Relaxed surfaces of WMo2O6 (P42/mnm)

Miller indices refer to the conventional cell with roughly a = 4.8 Å, c = 9.7 Å. A slab's termination, or an adsorbate's site, needn't be the most stable one. Unless it was free, the lattice is the bulk crystal's, which may come from another functional.

A (110) slab (16 Mo, 48 O and 8 W atoms), relaxed in r2SCAN+U with the first 30 atoms held:
72
Lattice="6.7538 0 0 0 9.3675 0 0 0 27.7442" pbc="T T F"
W 0 0 12.184
O 1.279 1.427 12.184
O 5.475 1.427 12.184
Mo 3.377 1.537 12.184
Mo 0 3.146 12.184
O 1.437 4.684 12.184
W 3.377 4.684 12.184
O 5.317 4.684 12.184
Mo 0 6.221 12.184
Mo 3.377 7.83 12.184
O 1.279 7.941 12.184
O 5.475 7.941 12.184
O 3.377 3.257 13.463
O 3.377 6.11 13.463
O 3.377 0 13.62
O 0 0 14.124
O 0 3.257 14.281
O 0 6.11 14.281
W 3.377 0 15.561
O 2.098 1.427 15.561
O 4.656 1.427 15.561
Mo 0 1.537 15.561
Mo 3.377 3.146 15.561
W 0 4.684 15.561
O 1.94 4.684 15.561
O 4.814 4.684 15.561
Mo 3.377 6.221 15.561
Mo 0 7.83 15.561
O 2.098 7.941 15.561
O 4.656 7.941 15.561
O 0 -0.001 7.518
O 0 3.248 7.566
O 0 6.119 7.565
O 2.126 1.39 8.701
O 4.627 1.39 8.701
Mo 0 1.52 8.744
W 0 4.683 8.674
O 2.021 4.684 8.675
O 4.733 4.684 8.675
Mo 0 7.847 8.745
O 2.126 7.978 8.701
O 4.627 7.978 8.701
Mo 3.377 3.134 8.851
Mo 3.377 6.233 8.851
W 3.377 0 8.982
O 0 3.3 10.112
O 0 6.067 10.112
O 0 0 10.276
O 3.377 0 10.787
O 3.377 3.24 10.872
O 3.377 6.127 10.872
O 0 3.24 16.872
O 0 6.127 16.872
O 0 0 16.958
O 3.377 0 17.468
O 3.377 3.3 17.632
O 3.377 6.067 17.632
W 0 0 18.763
Mo 0 3.134 18.893
Mo 0 6.233 18.893
O 1.25 1.39 19.044
O 5.503 1.39 19.044
Mo 3.377 1.52 19
Mo 3.377 7.847 19
O 1.25 7.978 19.043
O 5.503 7.978 19.043
O 1.356 4.684 19.069
W 3.377 4.683 19.07
O 5.397 4.684 19.069
O 3.377 -0.001 20.226
O 3.377 3.248 20.179
O 3.377 6.119 20.179

A (100) slab (12 Mo, 36 O and 6 W atoms), relaxed in r2SCAN+U with the first 20 atoms held:
54
Lattice="4.7757 0 0 0 9.3675 0 0 0 28.7111" pbc="T T F"
O 3.404 0 11.79
O 1.016 4.684 12.146
O 0.905 1.427 12.257
O 0.905 7.941 12.257
W 0 0 13.162
Mo 0 3.146 13.162
Mo 0 6.221 13.162
O 3.871 1.427 14.066
O 3.871 7.941 14.066
O 3.76 4.684 14.178
O 1.372 0 14.534
O 1.483 3.257 14.645
O 1.483 6.11 14.645
Mo 2.388 1.537 15.549
W 2.388 4.684 15.549
Mo 2.388 7.83 15.549
O 3.292 3.257 16.454
O 3.292 6.11 16.454
O 3.404 0 16.565
O 1.016 4.684 16.921
O 0.51 4.684 7.312
O 0.654 1.379 7.388
O 0.652 7.989 7.386
Mo 4.749 3.136 8.372
Mo 4.748 6.233 8.372
W 0.193 0 8.466
O 3.784 1.353 9.24
O 3.784 8.014 9.241
O 3.672 4.684 9.361
O 1.441 0 9.782
O 1.421 3.239 9.861
O 1.421 6.129 9.861
W 2.354 4.683 10.742
Mo 2.424 1.564 10.786
Mo 2.424 7.804 10.786
O 3.292 3.279 11.663
O 3.292 6.089 11.663
O 0.904 1.405 17.048
O 0.904 7.962 17.048
Mo 0.036 3.12 17.925
Mo 0.036 6.247 17.925
W 4.742 0 17.969
O 3.808 7.922 18.85
O 3.809 1.445 18.85
O 3.829 4.684 18.929
O 1.284 0 19.35
O 1.396 3.331 19.47
O 1.396 6.037 19.471
W 2.58 4.684 20.245
Mo 2.361 1.549 20.339
Mo 2.361 7.819 20.339
O 3.04 3.305 21.325
O 3.042 6.063 21.324
O 2.898 0 21.399

A (111) slab (16 Mo, 48 O and 8 W atoms), relaxed in r2SCAN+U with the first 34 atoms held:
72
Lattice="6.7538 0 0 3.3769 9.9576 0 0 0 29.3712" pbc="T T F"
Mo 3.377 5.076 11.851
O 5.475 5.18 11.888
O 8.033 5.18 11.888
O 6.754 0.062 12.273
W 6.754 6.522 12.372
O 3.377 3.024 12.471
O 5.475 7.864 12.856
O 8.033 7.864 12.856
Mo 3.377 7.968 12.893
O 6.754 2.746 13.241
Mo 6.754 9.482 13.439
O 3.377 6.035 13.724
O 1.94 0.971 13.96
O 4.814 0.971 13.96
W 6.754 0.971 13.96
O 6.754 5.864 14.197
Mo 3.377 2.417 14.482
O 3.377 9.152 14.68
Mo 6.754 3.931 15.027
O 2.098 4.035 15.065
O 4.656 4.035 15.065
O 6.754 8.875 15.45
W 3.377 5.377 15.549
O 6.754 1.879 15.648
O 4.656 6.719 16.033
O 8.851 6.719 16.033
Mo 6.754 6.823 16.07
O 3.377 1.601 16.418
Mo 3.377 8.337 16.616
O 6.754 4.89 16.9
O 4.814 9.783 17.137
W 6.754 9.783 17.137
O 8.694 9.783 17.137
O 3.377 4.719 17.374
O 3.377 7.018 7.831
O 3.377 1.202 9.154
W 3.377 7.789 9.355
O 4.664 9.223 9.553
O 8.844 9.223 9.553
Mo 6.754 9.151 9.855
O 3.377 3.962 10.063
Mo 6.754 0.724 10.337
W 3.377 2.245 10.623
O 6.754 7.249 10.639
O 1.399 2.218 10.694
O 5.355 2.218 10.694
O 3.377 6.961 11.006
Mo 6.754 3.581 11.408
O 3.377 0.359 11.509
Mo 6.754 1.262 17.663
O 6.754 7.982 17.876
O 1.278 2.903 18.218
Mo 3.377 2.851 18.242
O 5.476 2.903 18.218
O 3.377 7.706 18.628
W 6.754 4.22 18.73
O 3.377 0.713 18.861
Mo 3.377 5.72 19.224
O 5.476 5.564 19.257
O 8.031 5.564 19.257
O 6.754 0.418 19.557
Mo 6.754 7.221 19.738
O 5.388 8.639 20.436
O 8.119 8.639 20.436
O 6.754 3.423 20.496
W 3.377 8.558 20.496
Mo 3.377 0.337 20.822
O 3.377 6.831 21.014
Mo 6.754 1.631 21.149
O 1.929 1.397 21.342
O 4.825 1.397 21.342
O 3.377 9.582 21.962

A (210) slab (24 Mo, 72 O and 12 W atoms, net moment 2 μB), relaxed in r2SCAN+U with the first 46 atoms held:
108
Lattice="9.3675 0 0 0 10.6788 0 0 0 28.304" pbc="T T F"
O 1.427 3.058 11.691
O 7.941 3.058 11.691
O 0 7.929 11.801
O 3.257 7.88 11.95
O 6.11 7.88 11.95
W 0 4.272 12.096
Mo 3.146 4.272 12.096
Mo 6.221 4.272 12.096
O 3.257 0.663 12.242
O 6.11 0.663 12.242
O 0 0.614 12.391
O 1.427 5.485 12.5
O 7.941 5.485 12.5
O 4.684 5.635 12.55
Mo 1.537 7.475 13.164
W 4.684 7.475 13.164
Mo 7.83 7.475 13.164
O 4.684 9.316 13.777
O 1.427 9.465 13.827
O 7.941 9.465 13.827
O 0 3.658 13.936
O 3.257 3.608 14.086
O 6.11 3.608 14.086
W 0 0 14.232
Mo 3.146 0 14.232
Mo 6.221 0 14.232
O 3.257 7.071 14.377
O 6.11 7.071 14.377
O 0 7.021 14.527
O 1.427 1.214 14.636
O 7.941 1.214 14.636
O 4.684 1.363 14.686
Mo 1.537 3.204 15.299
W 4.684 3.204 15.299
Mo 7.83 3.204 15.299
O 4.684 5.044 15.913
O 1.427 5.194 15.963
O 7.941 5.194 15.963
O 0 10.065 16.072
O 3.257 10.015 16.222
O 6.11 10.015 16.222
W 0 6.407 16.367
Mo 3.146 6.407 16.367
Mo 6.221 6.407 16.367
O 3.257 2.799 16.513
O 6.11 2.799 16.513
O 4.71 1.229 7.066
O 1.385 1.154 7.192
O 7.997 1.061 7.264
O 3.238 5.722 7.737
O 6.132 5.782 7.7
Mo 3.168 2.165 7.83
Mo 6.242 2.163 7.841
O 0.132 5.842 7.771
W 9.361 1.993 7.988
O 8.063 3.404 8.123
O 1.401 3.396 8.231
O 4.703 3.526 8.245
W 4.72 5.391 8.749
Mo 1.541 5.292 8.832
Mo 7.849 5.345 8.867
O 4.705 7.3 9.434
O 7.991 7.422 9.438
O 1.425 7.395 9.484
O 0.005 1.438 9.719
O 3.254 1.473 9.786
O 6.126 1.486 9.793
Mo 3.169 8.526 10.042
Mo 6.242 8.528 10.048
O 3.194 5.008 10.129
O 6.081 4.957 10.127
W 0.023 8.476 10.11
O 1.395 9.791 10.235
O 8.005 9.789 10.244
O 0.009 4.894 10.28
O 4.707 9.91 10.363
W 4.686 1.098 11.028
Mo 1.572 1.07 11.068
Mo 7.802 1.066 11.069
O 4.683 2.893 11.638
O 0.006 2.822 16.633
O 1.441 7.627 16.73
O 7.956 7.595 16.808
O 4.687 7.73 16.832
Mo 1.549 9.59 17.459
Mo 7.838 9.606 17.456
W 4.713 9.505 17.558
O 1.56 0.822 18.102
O 4.71 0.774 18.152
O 0.046 5.719 18.177
O 7.949 0.893 18.26
O 5.987 5.707 18.333
Mo 3.122 2.037 18.405
Mo 6.308 2.091 18.425
W 0.039 2.191 18.376
O 3.224 5.84 18.469
O 0.144 9.172 18.594
O 3.248 9.207 18.604
O 6.128 9.185 18.643
O 7.85 3.397 19.048
O 4.712 3.311 19.134
O 1.518 3.275 19.216
Mo 7.814 5.386 19.488
W 4.7 5.071 19.622
Mo 1.578 5.207 19.578
O 0.148 5.596 20.658
O 3.27 5.035 20.756
O 6.05 5.285 20.781
